Relaxed point defects in Sr5V3O13 (P63/m)

Each is one defect in a periodic cell, named by the atoms that it adds and removes. Nearby atoms may have rearranged, and its site needn't be the most stable one. Unless it was free, the lattice is the bulk crystal's, which may come from another functional.

One O vacancy (O51Sr20V12), relaxed in r2SCAN:
83
Lattice="-10.0719 0 0 5.036 -8.7225 0 0 0 14.8511" pbc="T T T"
O 2.197 -7.939 0.522
O -2.937 -6.656 0.522
O 0.74 -2.851 0.522
V 1.278 -8.444 1.856
O -0.217 -7.577 1.856
Sr -6.318 -6.283 1.856
V -2.916 -5.607 1.856
O 1.634 -5.122 1.856
O -1.417 -4.746 1.856
O -4.243 -4.52 1.856
V 1.638 -3.394 1.856
O -6.829 -2.788 1.856
Sr -1.472 -2.33 1.856
O -4.036 -1.415 1.856
Sr -7.318 -0.11 1.856
O 2.197 -7.939 3.19
O -2.937 -6.656 3.19
O 0.74 -2.851 3.19
Sr 0 -5.815 3.75
Sr -5.036 -2.908 3.754
O -5.841 -5.606 4.173
O -2.297 -2.255 4.173
O -6.97 -0.862 4.173
O 0 0 5.448
O -0.961 -7.303 5.537
O 1.769 -5.904 5.537
O -0.808 -4.238 5.537
Sr 2.627 -8.654 5.597
Sr -3.772 -6.67 5.597
V -6.739 -5.196 5.566
O -3.668 -4.122 5.615
O -6.771 -3.485 5.615
V -2.202 -3.238 5.566
Sr 1.146 -2.121 5.597
O -4.668 -1.116 5.615
V -6.167 -0.289 5.566
O -5.851 -5.735 6.911
O -2.18 -2.2 6.911
O -7.077 -0.788 6.911
Sr 0 -5.815 7.412
Sr -5.036 -2.908 7.456
O 2.055 -7.894 7.925
O -2.828 -6.556 7.925
O 0.773 -2.995 7.925
V 1.185 -8.432 9.282
O -0.317 -7.599 9.282
Sr -6.229 -6.492 9.282
V -2.859 -5.533 9.282
O 1.703 -5.197 9.282
O -1.387 -4.649 9.282
O -4.25 -4.52 9.282
V 1.674 -3.48 9.282
O -6.825 -2.782 9.282
Sr -1.335 -2.148 9.282
O -4.033 -1.421 9.282
Sr -7.544 -0.082 9.282
O 0 0 9.282
O 2.055 -7.894 10.639
O -2.828 -6.556 10.639
O 0.773 -2.995 10.639
Sr -5.036 -2.908 11.108
Sr 0 -5.815 11.152
O -5.851 -5.735 11.653
O -2.18 -2.2 11.653
O -7.077 -0.788 11.653
O -3.668 -4.122 12.949
O -6.771 -3.485 12.949
O -4.668 -1.116 12.949
Sr 2.627 -8.654 12.967
O -0.961 -7.303 13.027
Sr -3.772 -6.67 12.967
O 1.769 -5.904 13.027
V -6.739 -5.196 12.998
O -0.808 -4.238 13.027
V -2.202 -3.238 12.998
Sr 1.146 -2.121 12.967
V -6.167 -0.289 12.998
O 0 0 13.116
O -5.841 -5.606 14.391
O -2.297 -2.255 14.391
O -6.97 -0.862 14.391
Sr 0 -5.815 14.814
Sr -5.036 -2.908 14.81
